Relaxed structures: amorphous Hf62Al27Zr11 oxide

A learned potential made each cell by melting and quenching, and DFT then relaxed it at 0 K.

A cell of the glass, with its volume free (Al10Hf22O67Zr4), relaxed in r2SCAN+rVV10:
103
Lattice="10.6985 0 0 0 10.6985 0 0 0 10.6985" pbc="T T T"
Hf 5.168 5.57 0.086
O 5.129 7.84 0.092
Hf 0.141 0.238 0.262
O 4.301 2.223 0.289
O 3.239 4.693 0.292
Hf 1.215 4.936 0.845
Zr 1.961 8.41 0.814
O 7.144 2.334 1.081
O 0.773 6.754 1.143
Hf 9.089 3.034 1.198
Hf 3.319 0.903 1.434
Al 7.917 6.341 1.371
O 9.333 0.339 1.584
O 6.809 9.22 1.613
O 1.538 10.398 1.559
O 0.369 3.095 1.652
O 3.937 9.764 1.84
O 6.173 6.362 1.972
O 3.225 7.166 1.989
Hf 5.077 8.238 2.143
O 8.689 4.88 2.159
O 8.788 7.63 2.39
O 5.078 1.583 2.746
O 2.659 2.166 2.838
Hf 8.39 9.711 2.771
Al 6.79 2.004 2.864
O 1.559 4.826 2.866
O 4.225 4.79 3.092
O 8.699 2.638 3.212
Al 2.873 5.933 3.201
Al 1.228 3.089 3.279
O 7.566 0.601 3.696
Al 8.257 4.279 3.827
O 6.496 3.584 3.874
Hf 4.198 2.854 4.047
O 4.856 7.537 4.011
Al 8.683 7.266 4.077
Al 9.296 1.21 4.241
O 0.206 2.021 4.235
O 9.943 10.169 4.168
Hf 5.654 5.691 4.314
O 7.67 5.9 4.327
O 7.739 8.641 4.597
O 2.728 6.331 4.91
O 2.106 9.016 4.862
O 2.122 3.36 5.045
O 10.08 7.277 5.112
O 4.383 1.524 5.49
O 9.173 4.33 5.455
O 4.402 4.484 5.55
Hf 3.67 8.18 5.619
Hf 0.305 9.227 5.628
O 5.354 9.353 5.803
Al 2.601 4.843 5.917
O 9.134 1.565 6.004
Hf 0.709 2.249 6.214
O 5.854 6.518 6.236
O 1.05 0.311 6.473
Hf 7.203 8.789 6.559
O 0.907 5.168 6.658
Hf 9.737 6.002 6.679
O 6.205 3.368 6.832
Zr 5.122 0.444 6.874
Zr 8.091 3.231 6.908
O 7.135 0.088 7.04
O 9.36 9.585 6.967
O 3.227 7.215 7.344
Hf 5.2 4.993 7.438
O 0.677 7.957 7.403
O 3.51 9.775 7.396
O 8.445 7.411 7.506
O 3.167 4.679 7.731
O 2.007 2.271 7.821
O 10.113 2.742 7.786
Zr 9.034 0.637 8.027
O 8.37 4.904 7.981
Hf 1.686 6.192 8.325
Hf 2.218 0.317 8.414
O 6.013 8.749 8.395
O 4.301 1.437 8.516
O 7.635 2.062 8.658
O 10.314 6.314 8.826
Hf 9.906 8.434 8.812
O 0.228 10.609 8.841
Hf 4.074 8.256 8.909
O 5.04 6.328 8.97
Hf 3.188 3.114 9.418
Al 10.549 3.292 9.364
O 5.21 3.877 9.358
O 8.532 9.902 9.448
O 1.322 4.249 9.488
Al 8.638 5.685 9.58
O 2.5 7.143 9.865
O 2.876 9.634 9.907
Hf 6.081 1.988 10.042
O 5.986 0.071 10.249
O 9.843 1.933 10.23
Hf 6.882 9.042 10.228
O 1.988 1.455 10.323
O 8.363 7.336 10.373
O 9.714 4.464 10.464
O 7.2 5.212 10.643
O 0.143 8.909 10.612

A cell of the glass, with its volume free (Al8Hf22O64Zr4), relaxed in r2SCAN+rVV10:
98
Lattice="10.4111 0 0 0 10.4111 0 0 0 10.4111" pbc="T T T"
Hf 3.141 3.365 0.132
O 1.667 7.568 0.081
Hf 10.045 4.693 0.178
O 4.288 5.148 0.464
Al 2.771 8.952 0.51
O 9.548 6.449 0.664
O 9.942 9.194 1.017
O 1.791 2.176 1.189
Al 0.272 7.638 1.165
O 4.626 9.898 1.239
Zr 0.324 0.674 1.275
O 6.665 2.983 1.338
O 9.607 3.084 1.302
Hf 5.568 7.981 1.262
O 6.31 6.085 1.405
Hf 5.353 1.408 1.522
O 8.586 0.897 1.57
O 7.396 8.895 1.603
O 3.512 7.885 1.909
O 4.12 3.062 1.976
O 2.034 9.963 1.989
Hf 5.408 4.674 2.618
O 0.834 7.372 2.799
Al 3.62 9.607 2.792
Hf 8.348 2.338 3.047
Hf 2.349 2.199 3.138
O 4.064 0.898 3.218
O 0.16 1.538 3.223
O 3.671 5.696 3.237
Al 2.517 7.035 3.222
O 7.565 4.241 3.31
Al 7.627 8.707 3.318
O 6.522 1.491 3.389
O 5.801 8.532 3.386
O 1.851 3.916 3.728
O 8.602 7.262 3.791
O 3.176 8.48 4.192
O 5.986 6.119 4.259
O 8.323 9.878 4.4
O 4.656 3.568 4.482
Al 3.117 4.701 4.686
Hf 7.795 5.559 4.732
O 0.729 9.672 4.73
Hf 0.039 7.829 4.767
O 2.178 1.298 4.999
Hf 5.222 1.544 5.005
O 8.842 2.472 5.036
O 1.676 6.53 4.951
Hf 4.963 7.714 5.095
Hf 0.126 1.238 5.278
O 4.528 10.14 5.44
Hf 2.582 9.796 5.824
O 3.965 6 5.861
O 9.418 5.371 6.053
O 6.96 4.332 6.23
O 6.755 0.988 6.259
O 2.764 3.968 6.267
O 9.02 7.899 6.276
O 6.359 8.217 6.393
Hf 7.903 9.675 6.366
Al 2.415 6.923 6.558
O 0.274 2.715 6.703
O 1.132 8.276 6.771
O 9.666 0.182 6.859
O 4.714 2.3 6.925
Hf 8.771 3.507 6.904
O 3.679 8.202 6.867
Zr 4.842 4.362 7.065
O 2.03 0.344 7.452
Hf 1.566 3.878 7.797
Hf 9.573 6.659 7.786
O 1.719 6.075 7.947
Zr 6.049 1.428 8.229
O 8.032 2.279 8.322
O 7.817 6.192 8.33
Hf 5.385 8.483 8.265
O 7.135 9.826 8.297
O 5.025 6.302 8.385
Zr 0.409 9.907 8.411
O 4.549 10.339 8.368
O 10.049 4.57 8.467
O 3.438 4.338 8.655
O 5.936 3.742 8.767
Al 3.063 0.867 8.897
O 9.503 8.435 8.911
O 2.017 2.349 9.008
Hf 3.095 6.23 9.597
O 9.673 0.694 9.727
Hf 6.505 5.467 9.702
O 6.608 7.972 9.893
O 4.049 8.086 9.886
O 1.976 10.184 9.867
O 4.304 1.761 10.036
O 8.107 4.332 10.12
O 6.726 0.802 10.29
Hf 8.15 9.513 10.262
Hf 8.122 2.322 10.4
O 1.645 4.818 10.387

A cell of the glass, with its volume free (Al10Hf22O67Zr4), relaxed in r2SCAN+rVV10:
103
Lattice="10.5796 0 0 0 10.5796 0 0 0 10.5796" pbc="T T T"
O 5.971 4.233 0.094
Hf 8.266 7.605 0.202
Al 0.414 8.976 0.348
O 8.41 3.169 0.523
Hf 4.105 5.159 0.487
O 7.455 0.459 0.611
Al 4.233 1.841 0.597
O 0.663 2.667 0.561
O 3.342 3.326 0.894
O 8.623 5.702 0.98
O 4.543 7.108 0.978
O 3.101 0.583 1.137
Zr 3.405 8.959 1.12
O 9.941 0.58 1.441
O 9.625 8.504 1.5
Hf 1.345 4.386 1.719
O 5.552 1.951 1.831
O 7.045 7.735 1.843
Hf 1.303 1.229 1.866
Hf 6.838 3.554 1.852
O 1.232 9.685 1.944
Al 6.749 0.584 2.3
Al 5.628 6.737 2.319
O 5.351 4.951 2.384
O 2.983 5.419 2.397
O 0.727 6.35 2.401
O 5.364 9.91 2.571
O 10.186 4.051 2.704
Hf 9.368 6.075 2.84
O 7.76 2.027 3.026
O 2.023 2.797 3.023
O 3.305 8.089 3.169
Hf 9.893 9.77 3.156
O 7.916 10.085 3.203
O 7.824 4.65 3.363
Al 2.11 6.721 3.557
Al 7.186 8.44 3.564
O 0.081 1.198 3.7
Hf 3.76 4.076 3.854
O 6.218 6.908 3.947
O 8.904 7.861 3.864
Hf 9.128 3.039 4.059
Hf 4.369 9.612 4.316
O 5.589 3.378 4.559
O 2.107 5.12 4.574
O 2.449 10.418 4.684
O 9.838 5.649 4.772
O 1.206 7.405 5.015
O 6.315 9.127 4.987
Hf 1.498 1.568 5.154
O 3.198 2.562 5.21
Zr 6.562 5.224 5.173
O 4.439 5.486 5.236
O 10.368 9.506 5.204
O 5.126 0.722 5.273
O 0.068 3.046 5.682
O 8.125 3.734 5.707
Hf 9.629 7.554 5.833
Al 4.94 2.379 5.912
Hf 0.731 4.961 5.964
O 3.828 8.599 5.979
O 8.765 0.904 6.126
O 7.782 6.677 6.078
Zr 6.85 0.011 6.219
Hf 1.802 8.973 6.169
O 1.026 0.543 6.931
O 8.262 8.94 6.969
O 6.486 2.035 7.057
O 4.354 3.431 7.203
Hf 3.905 5.576 7.238
O 10.292 6.15 7.23
Hf 8.55 2.604 7.273
O 6.114 5.258 7.257
O 2.401 6.995 7.54
O 0.262 8.529 7.456
Hf 9.74 10.234 7.535
O 1.871 4.505 7.611
Al 4.247 8.854 7.714
O 5.671 9.934 7.705
Hf 6.974 7.197 7.852
O 4.98 7.314 8.017
O 2.772 9.678 8.037
Al 1.782 0.378 8.622
O 10.175 2.336 8.598
O 8.24 0.634 8.695
Hf 5.723 3.509 8.683
O 7.766 3.664 8.735
Zr 0.885 6.633 8.911
O 2.431 1.856 9.144
O 4.227 4.942 9.11
Hf 1.267 3.45 9.238
O 7.83 6.186 9.293
O 10.292 4.869 9.499
O 7.209 8.633 9.451
O 0.296 10.414 9.564
Hf 6.277 10.467 9.63
O 5.256 1.737 9.695
O 10.084 7.8 9.824
Al 8.601 4.69 10.003
O 4.673 9.574 10.269
Hf 9.213 1.458 10.43
O 1.951 5.205 10.424
O 1.981 8.187 10.497
